Relaxed structures from a DFT study of these cases, among others:
- the reaction Ga* + F* + CH3OH(g) → Ga(OCH3)* + HF(g) at a top Ga atom (originally bonded to 3 F and 2 O) on fluorinated β-Ga2O3(010), with 11.6 F per nm²
- the reaction Ga(OCH3)* + 2 F* → Ga vacancy + GaF2(OCH3)(g) at a top Ga atom (originally bonded to 3 F and 2 O) on fluorinated β-Ga2O3(010), with 11.6 F per nm²
- the reaction Ga* + 3 F* → Ga vacancy + GaF3(g) at a top Ga atom (originally bonded to 3 F and 2 O) on fluorinated β-Ga2O3(010), with 11.6 F per nm²
- the reaction Ga* + 3 F* + CH3OH(g) → Ga vacancy + GaF2(OCH3)(g) + HF(g) at a top Ga atom (originally bonded to 3 F and 2 O) on fluorinated β-Ga2O3(010), with 11.6 F per nm²
- the vacancy left by removing a top Ga atom (originally bonded to 3 F and 2 O) and 3 F on fluorinated β-Ga2O3(010), with 11.6 F per nm²
- gaseous GaF2(OCH3)
- the reaction Ga* + F* + Si(CH3)3(OCH3)(g) → Ga(OCH3)* + SiF(CH3)3(g) at a top Ga atom (originally bonded to 3 F and 2 O) on fluorinated β-Ga2O3(010), with 11.6 F per nm²
- the reaction Ga* + 3 F* + Si(CH3)3(OCH3)(g) → Ga vacancy + GaF2(OCH3)(g) + SiF(CH3)3(g) at a top Ga atom (originally bonded to 3 F and 2 O) on fluorinated β-Ga2O3(010), with 11.6 F per nm²

They can include metastable forms and reference structures, such as a clean host or a free molecule. Learned potentials proposed many of the starting structures, and made any amorphous part.

A slab (1 C, 31 F, 48 Ga, 3 H and 57 O atoms), relaxed in r2SCAN+rVV10 with the first 48 atoms held:
140
Lattice="11.595 0 0 -2.9132 11.8541 0 0 0 30" pbc="T T F"
F 0.421 1.846 6.002
F 6.207 1.847 6.006
F 2.45 10.017 6.001
F 8.243 10.016 6
F 1.438 5.93 6.186
F 7.235 5.929 6.186
F 4.337 5.929 6.371
F 10.134 5.93 6.371
Ga 0.072 5.023 7.224
Ga 5.868 5.022 7.224
Ga 2.802 6.839 7.224
Ga 8.6 6.838 7.224
F 1.545 0.019 7.572
F 7.342 0.02 7.572
Ga 1.18 1.976 7.566
Ga 6.975 1.976 7.567
O 1.456 3.825 7.609
F 4.438 3.794 7.647
O 7.253 3.825 7.608
F 10.237 3.793 7.646
O 1.418 8.035 7.608
O 7.216 8.034 7.609
F -1.565 8.067 7.646
F 4.232 8.066 7.645
Ga 1.692 9.885 7.566
Ga 7.489 9.884 7.566
F 1.327 11.842 7.574
F 7.126 11.844 7.573
O 0.003 5.939 8.832
O 2.871 5.923 8.832
O 5.801 5.938 8.832
O 8.669 5.922 8.832
O 2.711 2.022 8.922
O 8.508 2.022 8.923
Ga 2.882 4.02 8.894
Ga 8.68 4.019 8.893
Ga -0.009 7.841 8.893
Ga 5.79 7.84 8.894
O 0.161 9.838 8.921
O 5.959 9.839 8.92
Ga 4.268 1.071 9.055
Ga 10.066 1.071 9.054
O 0.104 1.823 9.086
O 5.9 1.823 9.087
O 2.77 10.037 9.085
O 8.567 10.038 9.085
Ga -1.396 10.79 9.053
Ga 4.402 10.79 9.053
Ga -0.034 4.85 10.322
Ga 5.764 4.852 10.324
Ga 2.907 7.012 10.321
Ga 8.705 7.007 10.325
O 4.159 3.971 10.375
O 9.955 3.971 10.374
O -1.287 7.889 10.374
O 4.514 7.89 10.374
O 1.538 3.85 10.468
O 7.335 3.849 10.473
O 1.335 8.011 10.466
O 7.134 8.012 10.472
O 4.265 0.063 10.591
O 10.062 0.06 10.589
Ga 1.342 1.856 10.559
Ga 7.136 1.857 10.566
Ga 1.531 10.004 10.558
Ga 7.333 10.003 10.565
O -1.393 11.797 10.59
O 4.407 11.8 10.588
Ga 2.986 4.077 11.89
Ga 8.783 4.073 11.892
O 0.061 5.873 11.863
O 5.865 5.874 11.866
O 2.812 5.989 11.862
O 8.604 5.987 11.869
Ga -0.113 7.785 11.889
Ga 5.685 7.788 11.891
O 2.787 2.088 11.978
O 8.583 2.087 11.987
O 0.085 9.773 11.975
O 5.885 9.774 11.986
Ga 4.357 1.084 12.136
Ga 10.155 1.083 12.13
O 0.165 1.966 12.073
O 5.963 1.964 12.085
O 2.71 9.893 12.07
O 8.503 9.897 12.086
Ga -1.485 10.777 12.137
Ga 4.313 10.778 12.13
O 4.222 4.117 13.376
O 10.016 4.117 13.371
Ga 0.053 4.871 13.401
Ga 5.854 4.868 13.401
Ga 2.821 6.995 13.398
Ga 8.616 6.996 13.404
O 4.455 7.742 13.371
O -1.349 7.75 13.371
O 1.609 3.919 13.526
O 7.402 3.905 13.545
O 1.262 7.941 13.522
O 7.066 7.955 13.547
Ga 1.441 9.939 13.547
O 1.453 0.013 13.624
O 7.257 0.008 13.622
O 10.12 -0.001 13.622
Ga 1.434 1.915 13.551
Ga 7.227 1.909 13.572
Ga 7.236 9.953 13.57
O 1.413 11.84 13.618
O 2.863 2.105 14.819
F 5.657 2.105 14.827
O 8.66 2.107 14.85
F -0.116 2.153 14.799
F 2.995 9.701 14.79
O 0.022 9.762 14.821
O 5.804 9.756 14.848
F 8.805 9.753 14.833
Ga 3.127 3.952 14.878
Ga 8.938 3.954 14.886
F 2.794 5.919 14.883
F 5.884 5.941 14.888
F 8.582 5.914 14.886
F 0.086 5.951 14.883
Ga -0.261 7.918 14.88
Ga 5.533 7.908 14.887
Ga 4.219 0.863 15.241
Ga 10.045 0.913 15.232
Ga 4.414 10.946 15.232
Ga -1.352 10.973 15.248
F 11.532 0.038 16.104
F 2.909 11.821 16.093
F 8.681 0.004 16.276
O -0.039 11.842 16.372
F 3.752 4.058 16.507
F 9.687 4.084 16.458
F -0.989 7.795 16.462
F 4.798 7.771 16.464
H 2.073 1.725 17.244
C 2.489 0.762 17.539
H 1.752 0.195 18.103
H 3.378 0.91 18.153

A slab (1 C, 31 F, 48 Ga, 3 H and 57 O atoms), relaxed in r2SCAN+rVV10 with the first 48 atoms held:
140
Lattice="11.595 0 0 -2.9132 11.8541 0 0 0 30" pbc="T T F"
F 0.421 1.846 6.002
F 6.207 1.847 6.006
F 2.45 10.017 6.001
F 8.243 10.016 6
F 1.438 5.93 6.186
F 7.235 5.929 6.186
F 4.337 5.929 6.371
F 10.134 5.93 6.371
Ga 0.072 5.023 7.224
Ga 5.868 5.022 7.224
Ga 2.802 6.839 7.224
Ga 8.6 6.838 7.224
F 1.545 0.019 7.572
F 7.342 0.02 7.572
Ga 1.18 1.976 7.566
Ga 6.975 1.976 7.567
O 1.456 3.825 7.609
F 4.438 3.794 7.647
O 7.253 3.825 7.608
F 10.237 3.793 7.646
O 1.418 8.035 7.608
O 7.216 8.034 7.609
F -1.565 8.067 7.646
F 4.232 8.066 7.645
Ga 1.692 9.885 7.566
Ga 7.489 9.884 7.566
F 1.327 11.842 7.574
F 7.126 11.844 7.573
O 0.003 5.939 8.832
O 2.871 5.923 8.832
O 5.801 5.938 8.832
O 8.669 5.922 8.832
O 2.711 2.022 8.922
O 8.508 2.022 8.923
Ga 2.882 4.02 8.894
Ga 8.68 4.019 8.893
Ga -0.009 7.841 8.893
Ga 5.79 7.84 8.894
O 0.161 9.838 8.921
O 5.959 9.839 8.92
Ga 4.268 1.071 9.055
Ga 10.066 1.071 9.054
O 0.104 1.823 9.086
O 5.9 1.823 9.087
O 2.77 10.037 9.085
O 8.567 10.038 9.085
Ga -1.396 10.79 9.053
Ga 4.402 10.79 9.053
Ga -0.032 4.85 10.323
Ga 5.766 4.852 10.325
Ga 2.905 7.009 10.324
Ga 8.702 7.011 10.323
O 4.161 3.972 10.373
O 9.957 3.974 10.374
O -1.286 7.887 10.374
O 4.51 7.889 10.372
O 1.541 3.848 10.473
O 7.339 3.853 10.47
O 1.332 8.009 10.469
O 7.13 8.014 10.471
O 4.263 0.06 10.589
O 10.063 0.063 10.59
Ga 1.342 1.857 10.563
Ga 7.141 1.858 10.559
Ga 1.53 10.002 10.559
Ga 7.328 10.005 10.562
O -1.393 11.797 10.589
O 4.407 11.799 10.588
Ga 2.997 4.073 11.891
Ga 8.786 4.083 11.892
O 0.067 5.865 11.87
O 5.862 5.876 11.866
O 2.807 5.983 11.865
O 8.603 5.996 11.869
Ga -0.118 7.778 11.892
Ga 5.676 7.787 11.891
O 2.795 2.084 11.984
O 8.591 2.09 11.98
O 0.078 9.77 11.982
O 5.874 9.777 11.983
Ga 4.368 1.08 12.133
Ga 10.164 1.088 12.131
O 0.177 1.963 12.085
O 5.969 1.968 12.07
O 2.701 9.891 12.072
O 8.493 9.896 12.083
Ga -1.494 10.772 12.129
Ga 4.301 10.778 12.131
O 4.231 4.115 13.371
O 10.025 4.113 13.369
Ga 0.067 4.851 13.403
Ga 5.859 4.874 13.406
Ga 2.807 6.989 13.402
Ga 8.6 7.009 13.402
O 4.438 7.744 13.366
O -1.359 7.75 13.37
O 1.624 3.898 13.549
O 7.417 3.922 13.53
O 1.248 7.939 13.526
O 7.044 7.962 13.545
O 1.457 0.004 13.621
O 7.246 0.02 13.616
O 10.123 -0.001 13.62
Ga 1.464 1.902 13.564
Ga 7.248 1.922 13.551
Ga 1.423 9.939 13.553
Ga 7.206 9.955 13.562
O 1.415 11.84 13.617
F -0.1 2.137 14.814
O 2.906 2.083 14.842
F 5.711 2.135 14.782
O 8.676 2.111 14.837
F 2.963 9.693 14.786
F 8.77 9.717 14.814
O 5.762 9.776 14.841
Ga 3.157 3.937 14.888
Ga 8.943 3.96 14.883
F 0.088 5.939 14.88
F 2.79 5.908 14.883
F 8.58 5.922 14.881
F 5.876 5.959 14.886
Ga -0.275 7.899 14.88
Ga 5.502 7.926 14.887
O 0.001 9.748 14.85
Ga 4.291 0.878 15.244
Ga 10.059 0.914 15.229
Ga -1.393 10.943 15.228
Ga 4.378 10.986 15.237
F 11.584 -0.001 16.084
O 2.868 11.852 16.185
F 8.723 0.011 16.28
F -0.069 11.847 16.286
F 3.882 4.076 16.469
F 9.67 4.095 16.463
F -0.993 7.76 16.465
F 4.76 7.793 16.463
H 2.081 10.314 17.378
C 2.611 11.26 17.489
H 3.566 11.1 17.99
H 4.929 0.097 18.083

A slab (1 C, 31 F, 48 Ga, 3 H and 57 O atoms), relaxed in r2SCAN+rVV10 with the first 48 atoms held:
140
Lattice="11.595 0 0 -2.9132 11.8541 0 0 0 30" pbc="T T F"
F 0.421 1.846 6.002
F 6.207 1.847 6.006
F 2.45 10.017 6.001
F 8.243 10.016 6
F 1.438 5.93 6.186
F 7.235 5.929 6.186
F 4.337 5.929 6.371
F 10.134 5.93 6.371
Ga 0.072 5.023 7.224
Ga 5.868 5.022 7.224
Ga 2.802 6.839 7.224
Ga 8.6 6.838 7.224
F 1.545 0.019 7.572
F 7.342 0.02 7.572
Ga 1.18 1.976 7.566
Ga 6.975 1.976 7.567
O 1.456 3.825 7.609
F 4.438 3.794 7.647
O 7.253 3.825 7.608
F 10.237 3.793 7.646
O 1.418 8.035 7.608
O 7.216 8.034 7.609
F -1.565 8.067 7.646
F 4.232 8.066 7.645
Ga 1.692 9.885 7.566
Ga 7.489 9.884 7.566
F 1.327 11.842 7.574
F 7.126 11.844 7.573
O 0.003 5.939 8.832
O 2.871 5.923 8.832
O 5.801 5.938 8.832
O 8.669 5.922 8.832
O 2.711 2.022 8.922
O 8.508 2.022 8.923
Ga 2.882 4.02 8.894
Ga 8.68 4.019 8.893
Ga -0.009 7.841 8.893
Ga 5.79 7.84 8.894
O 0.161 9.838 8.921
O 5.959 9.839 8.92
Ga 4.268 1.071 9.055
Ga 10.066 1.071 9.054
O 0.104 1.823 9.086
O 5.9 1.823 9.087
O 2.77 10.037 9.085
O 8.567 10.038 9.085
Ga -1.396 10.79 9.053
Ga 4.402 10.79 9.053
Ga -0.041 4.85 10.319
Ga 5.762 4.847 10.319
Ga 2.911 7.016 10.318
Ga 8.711 7.004 10.327
O 4.155 3.968 10.379
O 9.952 3.965 10.374
O -1.286 7.896 10.373
O 4.52 7.89 10.376
O 7.325 3.835 10.479
O 1.535 3.855 10.466
O 1.339 8.017 10.466
O 7.136 8.004 10.468
O 4.261 0.063 10.586
O 10.061 0.055 10.584
Ga 7.133 1.847 10.589
Ga 1.338 1.862 10.554
Ga 1.537 10.004 10.563
Ga 7.333 9.999 10.561
O -1.391 11.805 10.583
O 4.401 11.791 10.6
O 0.055 5.89 11.845
Ga 8.774 4.047 11.894
Ga 2.976 4.091 11.89
O 5.857 5.857 11.868
O 2.817 6.004 11.866
O 8.603 5.966 11.859
Ga -0.109 7.804 11.889
Ga 5.7 7.778 11.89
O 2.78 2.094 11.979
O 8.577 2.076 11.987
O 0.094 9.788 11.986
O 5.898 9.77 11.991
Ga 4.346 1.082 12.118
Ga 10.14 1.075 12.127
O 5.965 1.938 12.138
O 0.15 1.97 12.065
O 2.707 9.912 12.075
O 8.521 9.883 12.065
Ga -1.481 10.782 12.123
Ga 4.323 10.775 12.157
O 4.206 4.092 13.391
O 10.009 4.123 13.373
Ga 5.844 4.838 13.393
Ga 0.031 4.905 13.385
Ga 2.82 7.043 13.384
Ga 8.626 6.971 13.394
O -1.347 7.742 13.367
O 4.471 7.745 13.367
Ga 1.407 1.931 13.525
O 1.586 3.954 13.491
O 7.073 7.923 13.517
O 1.247 7.957 13.518
O 1.5 0.025 13.605
O 4.348 0.031 13.639
O 7.386 3.873 13.569
Ga 7.266 9.931 13.555
Ga 1.465 9.965 13.581
O 7.278 11.838 13.612
Ga 7.198 1.858 13.66
O 4.404 11.815 13.675
F 2.996 9.696 14.737
O 8.714 2.08 14.822
F -0.105 2.178 14.817
O 2.754 2.17 14.843
F 8.817 9.726 14.787
Ga 8.93 3.934 14.883
Ga 3.051 4.019 14.866
F 0.078 5.949 14.89
F 5.885 5.91 14.886
F 8.581 5.905 14.881
F 2.765 5.963 14.867
Ga -0.268 7.916 14.882
Ga 5.562 7.868 14.88
O 5.888 9.705 14.871
O 0.026 9.763 14.851
O 5.745 2.019 15.14
Ga 10.131 0.912 15.213
Ga 4.158 1.037 15.169
Ga -1.338 10.959 15.216
Ga 4.545 10.876 15.302
F 0.173 0.032 16.079
F 3.03 0.029 16.261
H 6.453 3.635 16.26
F 6.078 11.822 16.305
C 6.209 2.58 16.411
F 4.789 7.746 16.439
F -1.023 7.787 16.448
F 3.37 11.553 16.437
F 3.727 4.132 16.475
F 9.562 4.077 16.503
H 7.071 2.021 16.761
H 5.407 2.543 17.145

A slab (1 C, 31 F, 48 Ga, 3 H and 57 O atoms), relaxed in r2SCAN+rVV10 with the first 48 atoms held:
140
Lattice="11.595 0 0 -2.9132 11.8541 0 0 0 30" pbc="T T F"
F 0.421 1.846 6.002
F 6.207 1.847 6.006
F 2.45 10.017 6.001
F 8.243 10.016 6
F 1.438 5.93 6.186
F 7.235 5.929 6.186
F 4.337 5.929 6.371
F 10.134 5.93 6.371
Ga 0.072 5.023 7.224
Ga 5.868 5.022 7.224
Ga 2.802 6.839 7.224
Ga 8.6 6.838 7.224
F 1.545 0.019 7.572
F 7.342 0.02 7.572
Ga 1.18 1.976 7.566
Ga 6.975 1.976 7.567
O 1.456 3.825 7.609
F 4.438 3.794 7.647
O 7.253 3.825 7.608
F 10.237 3.793 7.646
O 1.418 8.035 7.608
O 7.216 8.034 7.609
F -1.565 8.067 7.646
F 4.232 8.066 7.645
Ga 1.692 9.885 7.566
Ga 7.489 9.884 7.566
F 1.327 11.842 7.574
F 7.126 11.844 7.573
O 0.003 5.939 8.832
O 2.871 5.923 8.832
O 5.801 5.938 8.832
O 8.669 5.922 8.832
O 2.711 2.022 8.922
O 8.508 2.022 8.923
Ga 2.882 4.02 8.894
Ga 8.68 4.019 8.893
Ga -0.009 7.841 8.893
Ga 5.79 7.84 8.894
O 0.161 9.838 8.921
O 5.959 9.839 8.92
Ga 4.268 1.071 9.055
Ga 10.066 1.071 9.054
O 0.104 1.823 9.086
O 5.9 1.823 9.087
O 2.77 10.037 9.085
O 8.567 10.038 9.085
Ga -1.396 10.79 9.053
Ga 4.402 10.79 9.053
Ga -0.041 4.85 10.318
Ga 5.762 4.847 10.32
Ga 2.911 7.016 10.318
Ga 8.711 7.004 10.327
O 4.156 3.969 10.379
O 9.952 3.965 10.374
O -1.285 7.896 10.373
O 4.52 7.889 10.376
O 7.325 3.835 10.479
O 1.536 3.854 10.466
O 1.34 8.017 10.467
O 7.137 8.005 10.468
O 4.261 0.063 10.586
O 10.062 0.055 10.584
Ga 7.134 1.847 10.589
Ga 1.338 1.862 10.553
Ga 1.538 10.004 10.564
Ga 7.333 9.999 10.561
O -1.391 11.806 10.583
O 4.401 11.791 10.6
O 0.055 5.891 11.845
Ga 8.775 4.047 11.893
Ga 2.976 4.091 11.89
O 5.858 5.857 11.868
O 2.817 6.003 11.866
O 8.604 5.966 11.859
Ga -0.109 7.805 11.889
Ga 5.702 7.778 11.89
O 2.781 2.094 11.979
O 8.577 2.076 11.988
O 0.094 9.788 11.986
O 5.898 9.771 11.992
Ga 4.347 1.083 12.118
Ga 10.141 1.075 12.127
O 5.966 1.938 12.139
O 0.151 1.97 12.065
O 2.708 9.913 12.075
O 8.521 9.882 12.065
Ga -1.481 10.782 12.123
Ga 4.324 10.775 12.158
O 4.206 4.093 13.392
O 10.009 4.123 13.372
Ga 5.845 4.839 13.393
Ga 0.031 4.904 13.384
Ga 2.821 7.043 13.384
Ga 8.627 6.971 13.395
O -1.346 7.742 13.367
O 4.471 7.744 13.367
Ga 1.408 1.931 13.525
O 1.587 3.954 13.491
O 7.074 7.923 13.516
O 1.248 7.957 13.518
O 1.502 0.026 13.605
O 4.348 0.031 13.639
O 7.387 3.873 13.57
Ga 7.267 9.931 13.556
Ga 1.466 9.965 13.582
O 7.277 11.838 13.613
Ga 7.2 1.858 13.66
O 4.404 11.815 13.676
F 2.998 9.696 14.737
O 8.714 2.08 14.824
F -0.104 2.178 14.817
O 2.755 2.17 14.843
F 8.816 9.726 14.788
Ga 8.931 3.934 14.883
Ga 3.051 4.019 14.867
F 0.079 5.949 14.889
F 5.886 5.911 14.887
F 8.581 5.905 14.881
F 2.766 5.963 14.867
Ga -0.267 7.917 14.882
Ga 5.56 7.869 14.88
O 5.889 9.704 14.872
O 0.026 9.764 14.85
O 5.745 2.02 15.141
Ga 10.131 0.913 15.213
Ga 4.159 1.037 15.17
Ga -1.338 10.96 15.216
Ga 4.545 10.876 15.302
F 0.172 0.032 16.079
F 3.029 0.029 16.261
H 6.458 3.635 16.258
F 6.077 11.822 16.304
C 6.208 2.582 16.411
F 4.785 7.747 16.438
F -1.02 7.786 16.448
F 3.37 11.552 16.437
F 3.723 4.133 16.477
F 9.57 4.078 16.5
H 7.066 2.019 16.766
H 5.403 2.552 17.142

A molecule (1 C, 2 F, 1 Ga, 3 H and 1 O atoms), relaxed in r2SCAN+rVV10:
8
pbc="F F F"
Ga -0.884 0.36 -1.152
F -0.444 2.032 -1.043
F -1.997 -0.076 -2.391
O -0.236 -0.825 -0.049
C 0.705 -0.436 0.957
H 0.847 0.646 1.013
H 0.342 -0.794 1.921
H 1.667 -0.907 0.743

A molecule (2 C, 4 F, 2 Ga, 6 H and 2 O atoms), relaxed in r2SCAN+rVV10:
16
pbc="F F F"
Ga -1.274 -0.58 0.258
F -1.373 -2.188 0.903
F -2.738 0.288 -0.072
O 0.079 0.358 1.211
C 0.524 -0.047 2.525
H 1.318 0.626 2.842
H -0.316 0.033 3.211
H 0.892 -1.072 2.502
Ga 1.271 0.582 -0.255
F 1.381 2.189 -0.898
F 2.725 -0.302 0.078
O -0.086 -0.348 -1.208
C -0.521 0.048 -2.529
H -1.465 -0.445 -2.748
H -0.65 1.128 -2.575
H 0.234 -0.271 -3.246
